Relaxed structures: P63/mmc Ru(10-10) on P63mc BeO(10-10)

1 cell of Ru(10-10) on 1 of BeO(10-10), with [1-210] along [1-210]; the film is strained by +2.3% and −0.4% in the plane and −0.3% along its normal. The learned potential PET-MAD placed the film on the substrate, for up to three pairs of terminations. DFT then relaxed up to 6 Å on each side of the interface, with the rest of the substrate held and the rest of the film rigid, and the same atoms of each slab alone.

The interface (14 Be, 14 O and 10 Ru atoms), relaxed in r2SCAN+rVV10:
38
Lattice="2.6887 0 0 0 4.3662 0 0 0 40.32" pbc="T T F"
O 2.688 2.743 6.923
Be 2.687 4.226 7.146
O 1.342 0.538 7.623
Be 1.344 2.197 7.557
O 1.343 2.722 9.215
Be 1.344 4.351 9.246
O 0 0.537 9.974
Be 2.688 2.193 9.967
Be 0 0 11.528
O 0 2.716 11.528
O 1.344 0.533 12.304
Be 1.344 2.183 12.304
Be 1.344 0 13.857
O 1.344 2.716 13.857
O 0 0.533 14.633
Be 0 2.183 14.633
Be 0 0 16.185
O 0 2.716 16.185
O 1.344 0.533 16.961
Be 1.344 2.183 16.961
Be 1.344 0.001 18.51
O 1.344 2.715 18.523
O 0 0.532 19.272
Be 0 2.175 19.286
Be 0 4.364 20.843
O 0 2.729 20.873
O 1.345 0.569 21.511
Be 1.345 2.147 21.575
Ru 1.345 0.535 23.641
Ru 0.001 2.681 24.317
Ru 0.001 0.5 25.831
Ru 1.345 2.709 26.594
Ru 1.346 0.514 28.192
Ru 0.001 2.695 28.922
Ru 0.001 0.509 30.509
Ru 1.345 2.695 31.271
Ru 1.347 0.508 32.791
Ru 0.002 2.691 33.431

The slab of P63mc BeO(10-10) alone (14 Be and 14 O atoms), relaxed in r2SCAN+rVV10:
28
Lattice="2.6887 0 0 0 4.3662 0 0 0 28" pbc="T T F"
O 2.688 2.743 6.678
Be 2.687 4.226 6.901
Be 1.344 2.197 7.312
O 1.342 0.538 7.378
O 1.343 2.722 8.97
Be 1.344 4.351 9.001
O 0 0.537 9.729
Be 2.688 2.193 9.722
Be 0 0 11.283
O 0 2.716 11.283
O 1.344 0.533 12.059
Be 1.344 2.183 12.059
Be 1.344 0 13.612
O 1.344 2.716 13.612
O 0 0.533 14.388
Be 0 2.183 14.388
Be 0 0 15.94
O 0 2.716 15.94
O 1.344 0.533 16.716
Be 1.344 2.183 16.716
Be 1.344 0.012 18.283
O 1.344 2.719 18.275
O 0 0.539 19.034
Be 0 2.169 19.007
O 0 2.718 20.635
Be 0 0.012 20.704
Be 1.344 2.041 21.115
O 1.344 0.56 21.331

The strained slab of P63/mmc Ru(10-10) alone (10 Ru atoms), relaxed in r2SCAN+rVV10:
10
Lattice="2.6887 0 0 0 4.3662 0 0 0 23.04" pbc="T T F"
Ru 1.351 0.511 6.603
Ru 0.007 2.694 7.289
Ru 0.007 0.511 8.811
Ru 1.351 2.695 9.577
Ru 1.351 0.512 11.146
Ru 0.007 2.695 11.891
Ru 0.006 0.509 13.478
Ru 1.35 2.695 14.24
Ru 1.353 0.508 15.76
Ru 0.007 2.691 16.4
